Relaxed structures: Im-3m Mo(110) on P63mc PbI2(0001)

10 cells of Mo(110) on 4 of PbI2(0001), with [1-10] along [11-20]; the film is strained by +2.6% and +0.5% in the plane and −1.1% along its normal. The learned potential PET-MAD placed the film on the substrate, for up to three pairs of terminations. DFT then relaxed up to 6 Å on each side of the interface, with the rest of the substrate held and the rest of the film rigid, and the same atoms of each slab alone.

The interface (I32Mo60Pb16), relaxed in r2SCAN+rVV10:
108
Lattice="4.5697 0 0 0 15.8299 0 0 0 51.84" pbc="T T F"
I 4.567 2.634 6.753
I 2.283 6.591 6.753
I 4.567 10.549 6.753
I 2.283 14.507 6.753
Pb 2.284 1.314 8.638
Pb 4.569 5.272 8.638
Pb 2.284 9.229 8.638
Pb 4.569 13.187 8.638
I 2.281 3.953 10.515
I 4.566 7.91 10.515
I 2.281 11.868 10.515
I 4.566 15.825 10.515
I 2.285 1.319 13.844
I 0 5.277 13.844
I 2.285 9.234 13.844
I 0 13.192 13.844
Pb 0 2.638 15.726
Pb 2.285 6.596 15.726
Pb 0 10.553 15.726
Pb 2.285 14.511 15.726
I 0 0 17.607
I 2.285 3.957 17.607
I 0 7.915 17.607
I 2.285 11.872 17.607
I 0 2.638 20.904
I 2.285 6.596 20.904
I 0 10.553 20.904
I 2.285 14.511 20.904
Pb 2.285 1.319 22.787
Pb 0 5.277 22.787
Pb 2.285 9.234 22.787
Pb 0 13.192 22.787
I 0 0 24.667
I 2.285 3.957 24.667
I 0 7.915 24.667
I 2.285 11.872 24.667
I 0.107 13.077 27.757
I 2.339 9.256 27.902
I 0.232 5.901 28.245
I 0.199 1.376 28.496
Pb 2.537 3.939 28.896
Pb 2.305 14.953 29.338
Pb 0.09 10.519 29.517
I 0.193 14.088 31.526
Pb 2.407 4.724 31.924
I 4.134 7.742 31.9
I 2.491 1.363 32.009
I 2.306 11.072 31.974
Mo 0.802 1.496 34.312
Mo 3.124 3.057 34.279
Mo 0.781 4.668 34.271
Mo 3.079 6.293 34.271
Mo 3.14 9.394 34.279
Mo 3.121 12.559 34.34
Mo 0.812 14.16 34.312
Mo 0.862 7.836 34.35
Mo 0.814 10.993 34.368
Mo 3.085 15.734 34.37
Mo 3.102 1.491 36.431
Mo 0.814 3.075 36.408
Mo 3.098 4.666 36.43
Mo 0.815 6.237 36.424
Mo 3.121 7.83 36.442
Mo 0.836 9.409 36.43
Mo 3.113 10.995 36.435
Mo 0.827 12.578 36.439
Mo 0.811 15.745 36.436
Mo 3.112 14.154 36.451
Mo 0.817 1.502 38.628
Mo 3.106 3.082 38.614
Mo 0.819 4.662 38.63
Mo 3.104 6.237 38.623
Mo 0.833 7.816 38.636
Mo 3.114 9.401 38.625
Mo 0.827 10.993 38.636
Mo 3.109 12.571 38.629
Mo 0.824 14.16 38.636
Mo 3.099 15.744 38.63
Mo 3.109 1.493 40.825
Mo 0.824 3.076 40.825
Mo 3.109 4.659 40.825
Mo 0.824 6.242 40.825
Mo 3.109 7.825 40.825
Mo 0.824 9.408 40.825
Mo 3.109 10.991 40.825
Mo 0.824 12.574 40.825
Mo 3.109 14.157 40.825
Mo 0.824 15.74 40.825
Mo 0.825 1.49 43.039
Mo 3.11 3.073 43.039
Mo 0.825 4.656 43.039
Mo 3.11 6.239 43.039
Mo 0.825 7.822 43.039
Mo 3.11 9.405 43.039
Mo 0.825 10.988 43.039
Mo 3.11 12.571 43.039
Mo 0.825 14.154 43.039
Mo 3.11 15.737 43.039
Mo 3.107 1.492 45.111
Mo 0.823 3.075 45.111
Mo 3.107 4.658 45.111
Mo 0.823 6.241 45.111
Mo 3.107 7.824 45.111
Mo 0.823 9.407 45.111
Mo 3.107 10.99 45.111
Mo 0.823 12.573 45.111
Mo 3.107 14.156 45.111
Mo 0.823 15.739 45.111

The strained slab of Im-3m Mo(110) alone (Mo60), relaxed in r2SCAN+rVV10:
60
Lattice="4.5697 0 0 0 15.8299 0 0 0 24" pbc="T T F"
Mo 0.838 1.479 6.611
Mo 3.122 3.062 6.611
Mo 0.838 4.645 6.611
Mo 3.122 6.228 6.611
Mo 0.838 7.811 6.611
Mo 3.122 9.394 6.611
Mo 0.838 10.977 6.611
Mo 3.122 12.56 6.611
Mo 0.838 14.143 6.611
Mo 3.122 15.726 6.611
Mo 3.122 1.48 8.678
Mo 0.837 3.063 8.678
Mo 3.122 4.646 8.678
Mo 0.837 6.229 8.678
Mo 3.122 7.812 8.678
Mo 0.837 9.395 8.678
Mo 3.122 10.978 8.678
Mo 0.837 12.561 8.678
Mo 3.122 14.144 8.678
Mo 0.837 15.727 8.678
Mo 0.838 1.48 10.891
Mo 3.123 3.063 10.891
Mo 0.838 4.646 10.891
Mo 3.123 6.229 10.891
Mo 0.838 7.812 10.891
Mo 3.123 9.395 10.891
Mo 0.838 10.978 10.891
Mo 3.123 12.561 10.891
Mo 0.838 14.144 10.891
Mo 3.123 15.727 10.891
Mo 3.123 1.48 13.086
Mo 0.838 3.063 13.086
Mo 3.123 4.646 13.086
Mo 0.838 6.229 13.086
Mo 3.123 7.812 13.086
Mo 0.838 9.395 13.086
Mo 3.123 10.978 13.086
Mo 0.838 12.561 13.086
Mo 3.123 14.144 13.086
Mo 0.838 15.727 13.086
Mo 0.839 1.477 15.3
Mo 3.124 3.06 15.3
Mo 0.839 4.643 15.3
Mo 3.124 6.226 15.3
Mo 0.839 7.809 15.3
Mo 3.124 9.392 15.3
Mo 0.839 10.975 15.3
Mo 3.124 12.558 15.3
Mo 0.839 14.141 15.3
Mo 3.124 15.724 15.3
Mo 3.121 1.479 17.372
Mo 0.836 3.062 17.372
Mo 3.121 4.645 17.372
Mo 0.836 6.228 17.372
Mo 3.121 7.811 17.372
Mo 0.836 9.394 17.372
Mo 3.121 10.977 17.372
Mo 0.836 12.56 17.372
Mo 3.121 14.143 17.372
Mo 0.836 15.726 17.372
